Relaxed point defects in RbBr4 (P1)

Each is one defect in a periodic cell, named by the atoms that it adds and removes. Nearby atoms may have rearranged, and its site needn't be the most stable one. Unless it was free, the lattice is the bulk crystal's, which may come from another functional.

One interstitial H atom (Br40HRb10, charge +1), loosely relaxed in r2SCAN+rVV10:
51
Lattice="-9.6417 -7.2366 0.1051 1.0524 -8.3798 8.8609 -7.5566 5.7554 9.3265" pbc="T T T"
Br -3.674 -2.782 0.994
Br -5.634 -5.185 2.616
Br -7.449 -6.844 2.94
Br -11.237 -5.352 2.882
Br -5.404 -1.557 3.041
Br -3.445 0.272 3.012
Br -9.364 -8.687 3.076
Rb -2.671 -3.533 4.232
Rb -8.056 -3.448 4.397
Br -9.531 -10.692 6.385
Br -0.662 -5.898 6.464
Br -5.367 -3.597 6.499
Br -11.833 -6.496 6.749
Br -6.308 -6.033 6.666
Br -10.631 -3.949 6.761
Br -3.423 -1.367 6.79
Br -7.575 1.09 6.826
Br -7.407 -8.306 6.878
Br -8.695 -1.245 7.05
H -9.529 -4.573 7.776
Br -6.67 -12.164 8.467
Br -2.585 -5.008 8.605
Br -9.626 2.139 8.757
Rb -8.472 -15.335 8.878
Rb -4.481 -8.158 8.892
Br -13.734 -5.338 8.921
Br -8.452 -5.192 9.033
Rb -10.267 -8.598 9.177
Rb -6.009 -1.253 9.171
Rb -11.432 -0.952 9.255
Br -8.246 -11.376 10.074
Br -4.182 -4.189 10.189
Br -15.24 -4.309 10.472
Br -9.962 -4.065 10.7
Br -7.584 0.712 11.647
Br -6.246 -6.57 11.67
Br -11.746 -6.685 11.923
Br -8.032 -8.243 12.047
Br -13.582 -8.313 12.224
Br -5.904 -2.906 12.229
Br -9.343 -0.862 12.156
Br -9.922 -10.137 12.256
Br -11.411 -2.77 12.39
Rb -12.68 -12.072 13.509
Rb -14.299 -5.024 13.731
Rb -8.606 -5.055 13.761
Br -11.475 -4.882 15.6
Br -5.668 -4.9 15.551
Br -12.212 -7.324 15.785
Br -9.2 -2.502 16.047
Br -13.112 -9.736 16.074

One interstitial H atom (Br40HRb10, charge -1), loosely relaxed in r2SCAN+rVV10:
51
Lattice="-9.6417 -7.2366 0.1051 1.0524 -8.3798 8.8609 -7.5566 5.7554 9.3265" pbc="T T T"
Br -3.681 -2.994 1.104
Br -11.295 -5.345 2.834
Br -9.423 -8.85 2.966
Br -7.596 -6.969 2.999
Br -5.817 -5.19 2.954
Br -3.488 0.214 2.952
Br -5.431 -1.617 3.066
Rb -2.42 -3.448 4.312
Rb -8.314 -3.671 4.81
Br -0.72 -5.913 6.454
Br -11.297 -2.591 6.54
Br -9.211 -10.902 6.56
Br -6.101 -5.92 6.567
Br -4.971 -3.638 6.575
Br -11.167 -5.973 6.742
Br -3.715 -1.37 6.68
Br -1.991 -8.451 6.812
H -11.021 -4.088 6.807
Br -7.707 -8.562 6.908
Br -7.541 0.866 7.017
Br -8.098 -1.575 7.562
Br -13.135 -5.261 8.511
Br -7.95 -5.055 8.498
Br -2.374 -4.991 8.633
Br -6.589 -12.33 8.718
Rb -4.803 -8.43 8.816
Rb 0.814 -8.281 8.764
Br -9.628 1.826 8.928
Rb -10.443 -8.537 8.979
Rb -11.863 -0.958 9.516
Rb -5.577 -0.861 9.495
Br -14.844 -4.549 10.134
Br -9.572 -4.215 10.074
Br -8.11 -11.346 10.281
Br -3.827 -4.094 10.318
Br -6.151 -6.405 11.639
Br -7.987 -8.077 11.922
Br -11.619 -6.5 11.87
Br -9.898 -9.91 12.046
Br -7.545 0.559 11.983
Br -9.453 -1.071 12.209
Br -11.43 -2.792 12.345
Br -13.382 -8.211 12.39
Br -5.617 -2.82 12.459
Rb -8.715 -4.708 13.44
Rb -14.144 -4.738 13.604
Rb -3.22 -5.263 13.682
Br -6.017 -5.025 15.53
Br -11.38 -5.176 15.679
Br -12.387 -7.5 15.825
Br -13.585 -9.825 16.175

One interstitial H atom (Br40HRb10, atomic moments summing to 0.8 μB), loosely relaxed in r2SCAN+rVV10:
51
Lattice="-9.6417 -7.2366 0.1051 1.0524 -8.3798 8.8609 -7.5566 5.7554 9.3265" pbc="T T T"
Br -3.648 -2.834 0.983
Br -5.656 -5.266 2.711
Br -11.24 -5.383 2.848
Br -7.516 -6.951 2.931
Br -3.461 0.245 2.931
Br -9.422 -8.739 3.017
Br -5.424 -1.59 2.981
Rb -2.596 -3.516 4.238
Rb -8.022 -3.513 4.514
Br -9.399 -10.761 6.486
Br -0.701 -5.951 6.503
Br -6.533 -6.107 6.594
Br -5.241 -3.626 6.638
Br -11.79 -6.601 6.727
Br -3.785 -1.524 6.699
Br -7.913 -8.462 6.787
Br -1.859 -8.339 6.798
Br -10.754 -3.454 6.779
Br -7.474 1.208 6.822
Br -8.5 -1.118 7.039
H -9.764 -4.314 7.521
Br -6.617 -12.191 8.56
Br -13.501 -5.45 8.641
Br -2.493 -5.042 8.67
Rb -4.738 -8.174 8.829
Br -8.329 -5.174 8.836
Br -9.55 2.146 8.767
Rb -8.539 -15.396 8.858
Rb -10.541 -8.688 9.202
Rb -5.992 -1.169 9.317
Rb -11.386 -0.928 9.324
Br -8.177 -11.364 10.166
Br -15.043 -4.464 10.246
Br -4.011 -4.161 10.313
Br -9.776 -4.142 10.517
Br -6.228 -6.497 11.681
Br -7.582 0.668 11.813
Br -11.695 -6.568 11.9
Br -8.017 -8.176 12.051
Br -9.378 -0.972 12.224
Br -9.891 -10.086 12.31
Br -13.511 -8.217 12.27
Br -5.778 -2.835 12.339
Br -11.335 -2.801 12.417
Rb -14.257 -4.857 13.614
Rb -12.609 -12.284 13.687
Rb -8.608 -4.934 13.716
Br -5.688 -4.73 15.535
Br -11.48 -4.87 15.616
Br -12.207 -7.312 15.812
Br -13.062 -9.74 16.116
